Relaxed structures: P6/mmm YB2(11-20) on P-3m1 Co2AlSi2(01-11)

2 cells of YB2(11-20) on 2 of Co2AlSi2(01-11), with [0001] along [2-1-10]; the film is strained by +0.6% and −0.4% in the plane and +0.1% along its normal. The learned potential PET-MAD placed the film on the substrate, for up to three pairs of terminations. DFT then relaxed up to 6 Å on each side of the interface, with the rest of the substrate held and the rest of the film rigid, and the same atoms of each slab alone.

The interface (10 Al, 28 B, 20 Co, 20 Si and 14 Y atoms), relaxed in r2SCAN+rVV10:
92
Lattice="3.8839 0 0 0 11.3656 0 0 0 38.4" pbc="T T F"
Si 1.94 4.746 7.332
Si 3.882 10.429 7.332
Co 3.882 3.559 7.592
Co 1.94 9.241 7.592
Al 1.94 2.176 7.736
Al 3.882 7.858 7.736
Co 3.882 1.015 8.431
Co 1.94 6.698 8.431
Si 3.881 5.384 8.837
Si 1.939 11.067 8.837
Si 0 2.903 9.783
Si 1.942 8.586 9.783
Co 1.941 1.564 10.199
Co 0 7.246 10.199
Al 0 0.314 10.666
Al 1.942 5.997 10.666
Co 0 4.717 11.141
Co 1.942 10.4 11.141
Si 1.942 3.374 11.508
Si 0.001 9.056 11.508
Si 1.942 0.911 12.5
Si 0 6.594 12.5
Co 1.942 5.243 12.899
Co 0 10.925 12.899
Al 0 3.982 13.364
Al 1.942 9.664 13.364
Co 1.942 2.72 13.829
Co 0 8.403 13.829
Si 0 1.37 14.227
Si 1.942 7.052 14.227
Si 1.95 4.606 15.189
Si 3.876 10.289 15.19
Co 3.88 3.257 15.63
Co 1.947 8.94 15.631
Al 1.929 1.984 16.068
Al 0.014 7.667 16.068
Co 3.855 0.712 16.53
Co 1.972 6.395 16.527
Si 0.036 5.088 16.913
Si 1.908 10.771 16.916
Si 0.006 2.613 17.91
Si 1.938 8.296 17.91
Co 1.889 1.254 18.295
Co 0.054 6.936 18.294
Al 2.021 5.589 18.749
Al 3.806 11.275 18.757
Si 2.041 3.19 19.45
Si 3.789 8.87 19.448
Co 0.066 4.406 19.537
Co 1.881 10.086 19.54
Y 1.011 1.284 21.058
Y 0.957 6.971 21.053
B 2.935 3.278 21.274
B 3.019 5.022 21.282
B 2.912 8.96 21.276
B 2.831 10.703 21.281
B 2.928 0.364 22.709
B 2.955 2.233 22.735
Y 1.002 4.117 22.7
B 2.922 6.048 22.708
B 2.894 7.916 22.736
Y 0.963 9.8 22.701
Y 0.988 1.275 24.346
Y 0.978 6.957 24.346
B 2.941 3.185 24.384
B 2.916 5.061 24.381
B 2.909 8.868 24.385
B 2.933 10.744 24.382
B 2.925 0.346 26.005
B 2.925 2.235 26.006
Y 0.983 4.132 26.006
B 2.925 6.029 26.005
B 2.925 7.918 26.006
Y 0.983 9.815 26.006
B 2.924 3.192 27.619
B 2.924 5.074 27.62
B 2.924 8.875 27.619
B 2.924 10.757 27.62
Y 0.984 1.292 27.687
Y 0.984 6.974 27.687
B 2.922 0.38 29.341
B 2.925 2.199 29.344
Y 0.984 4.133 29.268
B 2.922 6.063 29.341
B 2.925 7.881 29.344
Y 0.984 9.815 29.268
B 2.925 3.3 30.701
B 2.926 4.965 30.704
B 2.925 8.982 30.701
B 2.926 10.648 30.704
Y 0.988 1.29 31.138
Y 0.988 6.973 31.138

The slab of P-3m1 Co2AlSi2(01-11) alone (10 Al, 20 Co and 20 Si atoms), relaxed in r2SCAN+rVV10:
50
Lattice="3.8839 0 0 0 11.3656 0 0 0 25.6" pbc="T T F"
Si 1.94 4.746 6.772
Si 3.882 10.429 6.772
Co 3.882 3.559 7.033
Co 1.94 9.241 7.033
Al 1.94 2.176 7.176
Al 3.882 7.858 7.176
Co 3.882 1.015 7.87
Co 1.94 6.698 7.87
Si 3.881 5.384 8.278
Si 1.939 11.067 8.278
Si 0 2.903 9.223
Si 1.942 8.586 9.223
Co 1.941 1.564 9.639
Co 0 7.246 9.639
Al 0 0.314 10.106
Al 1.942 5.997 10.106
Co 0 4.717 10.581
Co 1.942 10.4 10.581
Si 1.942 3.374 10.949
Si 0.001 9.056 10.949
Si 1.942 0.911 11.94
Si 0 6.594 11.94
Co 1.942 5.243 12.339
Co 0 10.925 12.339
Al 0 3.982 12.804
Al 1.942 9.664 12.804
Co 1.942 2.72 13.269
Co 0 8.403 13.269
Si 0 1.37 13.668
Si 1.942 7.052 13.668
Si 1.942 4.602 14.664
Si 0 10.285 14.664
Co 0 3.253 15.033
Co 1.942 8.936 15.033
Al 1.942 1.983 15.516
Al 0 7.666 15.516
Co 0 0.725 15.995
Co 1.942 6.408 15.995
Si 0 5.087 16.353
Si 1.942 10.77 16.353
Si 0 2.608 17.328
Si 1.942 8.291 17.328
Co 1.942 1.276 17.76
Co 0 6.959 17.76
Al 0 0.184 18.527
Co 0 4.463 18.549
Al 1.942 5.866 18.527
Co 1.942 10.146 18.549
Si 1.942 3.256 18.776
Si 0 8.939 18.776

The strained slab of P6/mmm YB2(11-20) alone (28 B and 14 Y atoms), relaxed in r2SCAN+rVV10:
42
Lattice="3.8839 0 0 0 11.3656 0 0 0 24" pbc="T T F"
Y 0.989 1.32 6.903
Y 0.989 7.003 6.903
B 2.929 3.343 7.318
B 2.929 4.982 7.317
B 2.929 9.026 7.318
B 2.929 10.665 7.317
B 2.93 0.405 8.678
B 2.929 2.237 8.678
Y 0.988 4.162 8.746
B 2.93 6.088 8.678
B 2.929 7.92 8.678
Y 0.988 9.845 8.746
Y 0.988 1.321 10.327
Y 0.988 7.004 10.327
B 2.929 3.226 10.39
B 2.929 5.1 10.39
B 2.929 8.909 10.39
B 2.929 10.782 10.39
B 2.93 0.376 12
B 2.929 2.265 12.001
Y 0.988 4.162 12
B 2.93 6.059 12
B 2.929 7.948 12.001
Y 0.988 9.845 12
B 2.929 3.222 13.614
B 2.928 5.104 13.615
B 2.929 8.905 13.614
B 2.928 10.787 13.615
Y 0.988 1.322 13.682
Y 0.988 7.005 13.682
B 2.927 0.411 15.336
B 2.929 2.229 15.339
Y 0.988 4.163 15.262
B 2.927 6.093 15.336
B 2.929 7.912 15.339
Y 0.988 9.846 15.262
B 2.93 3.33 16.696
B 2.93 4.996 16.698
B 2.93 9.013 16.696
B 2.93 10.679 16.698
Y 0.993 1.321 17.133
Y 0.993 7.003 17.133
